Relaxed structures: R-3m RbLaO2(0001) on I4/mmm Bi2O2Se(101)

4 cells of RbLaO2(0001) on 2 of Bi2O2Se(101), with [11-20] along [010]; the film is strained by +4.4% and −0.5% in the plane and −1.2% along its normal. The learned potential PET-MAD placed the film on the substrate, for up to three pairs of terminations. DFT then relaxed up to 6 Å on each side of the interface, with the rest of the substrate held and the rest of the film rigid, and the same atoms of each slab alone.

The interface (24 Bi, 12 La, 48 O, 12 Rb and 12 Se atoms), relaxed in r2SCAN+rVV10:
108
Lattice="3.8845 0 0 0 12.8263 0 0 0 56" pbc="T T F"
Bi 3.869 1.358 7.426
Bi 1.927 7.771 7.426
O 1.941 2.593 7.602
O 3.883 9.007 7.602
Se 0.006 5.836 8.526
Se 1.948 12.25 8.526
O 3.884 2.232 9.405
O 1.942 8.645 9.405
Bi 1.94 3.426 9.614
Bi 3.882 9.839 9.614
Bi 3.884 0.46 11
Bi 1.941 6.873 11
O 1.942 1.754 11.286
O 0 8.167 11.286
Se 0 4.706 12.206
Se 1.942 11.119 12.206
O 0 1.205 13.132
O 1.942 7.618 13.132
Bi 1.942 2.407 13.514
Bi 0 8.82 13.514
Bi 1.942 5.828 14.601
Bi 0 12.241 14.601
O 1.942 0.617 14.983
O 0 7.03 14.983
Se 0 3.529 15.908
Se 1.942 9.942 15.908
O 0 0.029 16.834
O 1.942 6.442 16.834
Bi 1.942 1.231 17.216
Bi 0 7.644 17.216
Bi 1.942 4.652 18.303
Bi 0 11.065 18.303
O 0 5.854 18.685
O 1.942 12.267 18.685
Se 0 2.353 19.61
Se 1.942 8.766 19.61
O 1.942 5.265 20.536
O 0 11.678 20.536
Bi 1.942 0.054 20.918
Bi 0 6.467 20.918
Bi 1.942 3.475 22.005
Bi 0 9.888 22.005
O 0 4.677 22.387
O 1.942 11.09 22.387
Se 3.862 1.148 23.302
Se 1.965 7.561 23.302
O 1.951 4.115 24.251
O 3.876 10.528 24.252
Bi 3.85 5.403 24.543
Bi 1.977 11.816 24.544
Bi 1.942 2.481 25.89
Bi 0.001 8.895 25.89
O 3.878 3.63 26.165
O 1.95 10.043 26.165
Se 2.043 6.365 27
Se 3.784 12.778 27
O 1.945 3.2 27.958
O 3.882 9.614 27.958
Bi 3.749 4.448 28.229
Bi 2.079 10.861 28.23
Rb 1.065 1.297 29.805
Rb 0.872 7.709 29.805
O 2.97 2.359 31.527
O 2.852 8.772 31.526
O 0.939 5.652 31.585
O 0.999 12.065 31.584
La 0.976 3.491 32.633
La 0.962 9.904 32.632
La 2.934 0.25 32.76
La 2.888 6.663 32.761
O 0.991 1.349 33.878
O 2.917 4.515 33.855
O 0.947 7.763 33.878
O 2.905 10.928 33.854
Rb 2.911 2.397 35.902
Rb 0.969 5.603 35.902
Rb 2.911 8.81 35.902
Rb 0.969 12.016 35.902
O 2.911 0.261 37.944
O 0.969 3.467 37.944
O 2.911 6.674 37.944
O 0.969 9.88 37.944
La 0.969 1.328 39.107
La 2.911 4.534 39.107
La 0.969 7.741 39.107
La 2.911 10.947 39.107
O 2.912 2.396 40.27
O 0.97 5.603 40.27
O 2.912 8.809 40.27
O 0.97 12.016 40.27
Rb 2.911 0.259 42.312
Rb 0.969 3.465 42.312
Rb 2.911 6.672 42.312
Rb 0.969 9.878 42.312
O 0.97 1.256 44.274
O 0.97 7.669 44.274
O 2.916 4.593 44.358
O 2.916 11.006 44.358
La 2.911 2.395 45.4
La 2.911 8.808 45.4
La 0.965 5.582 45.602
La 0.965 11.995 45.602
O 0.975 3.375 46.522
O 0.975 9.788 46.522
O 2.917 0.368 46.725
O 2.917 6.781 46.725
Rb 0.976 1.493 48.469
Rb 0.976 7.906 48.469

The strained slab of R-3m RbLaO2(0001) alone (12 La, 24 O and 12 Rb atoms), relaxed in r2SCAN+rVV10:
48
Lattice="3.8845 0 0 0 12.8263 0 0 0 32" pbc="T T F"
Rb 0.975 1.153 6.683
Rb 0.974 7.565 6.683
O 2.917 2.254 8.333
O 2.916 8.667 8.334
O 0.973 5.699 8.571
O 0.973 12.112 8.57
La 0.971 3.48 9.486
La 0.972 9.893 9.485
La 2.915 0.253 9.709
La 2.915 6.666 9.71
O 2.916 4.45 10.708
O 2.916 10.863 10.707
O 0.973 1.398 10.809
O 0.973 7.811 10.809
Rb 2.912 2.391 12.796
Rb 0.97 5.597 12.796
Rb 2.912 8.804 12.796
Rb 0.97 12.01 12.796
O 2.912 0.255 14.838
O 0.969 3.461 14.838
O 2.912 6.668 14.838
O 0.969 9.874 14.838
La 0.97 1.322 16.001
La 2.912 4.529 16.001
La 0.97 7.735 16.001
La 2.912 10.942 16.001
O 2.913 2.39 17.163
O 0.971 5.597 17.163
O 2.913 8.803 17.163
O 0.971 12.01 17.163
Rb 2.912 0.253 19.206
Rb 0.97 3.459 19.206
Rb 2.912 6.666 19.206
Rb 0.97 9.873 19.206
O 0.971 1.25 21.168
O 0.971 7.663 21.168
O 2.917 4.587 21.251
O 2.917 11 21.251
La 2.912 2.389 22.293
La 2.912 8.802 22.293
La 0.966 5.576 22.495
La 0.966 11.989 22.495
O 0.976 3.369 23.416
O 0.976 9.783 23.416
O 2.918 0.362 23.619
O 2.918 6.775 23.619
Rb 0.977 1.487 25.363
Rb 0.977 7.9 25.363
